Relaxed structures: P-6m2 TaN(11-20) on P63/mmc Ti3Al(0001)

2 cells of TaN(11-20) on 1 of Ti3Al(0001), with [0001] along [11-20]; the film is strained by −0.4% and −2.1% in the plane and +0.8% along its normal. The learned potential PET-MAD placed the film on the substrate, for up to three pairs of terminations. DFT then relaxed up to 6 Å on each side of the interface, with the rest of the substrate held and the rest of the film rigid, and the same atoms of each slab alone.

The strained slab of P-6m2 TaN(11-20) alone (16 N and 16 Ta atoms), relaxed in r2SCAN+rVV10:
32
Lattice="5.7405 0 0 -2.8702 4.9714 0 0 0 24" pbc="T T F"
Ta -1.451 3.637 6.904
Ta 1.419 3.637 6.904
N -0.016 0.125 6.972
N 2.854 0.126 6.972
Ta 1.42 1.047 8.283
Ta 4.29 1.047 8.283
N -0.017 2.701 8.291
N 2.854 2.702 8.291
N -0.018 0.244 9.79
N 2.853 0.244 9.79
Ta -1.451 3.545 9.783
Ta 1.419 3.545 9.784
Ta 1.419 1.065 11.254
Ta 4.289 1.065 11.254
N -0.017 2.723 11.262
N 2.854 2.723 11.262
N -0.016 0.233 12.736
N 2.854 0.233 12.736
Ta -1.452 3.553 12.742
Ta 1.419 3.553 12.742
Ta 1.419 1.07 14.206
Ta 4.289 1.07 14.206
N -0.017 2.729 14.188
N 2.853 2.729 14.188
N -0.015 0.247 15.7
N 2.855 0.247 15.7
Ta -1.451 3.545 15.72
Ta 1.419 3.545 15.72
N -0.016 2.655 17.022
N 2.854 2.655 17.022
Ta 1.416 1.181 17.076
Ta 4.286 1.181 17.076
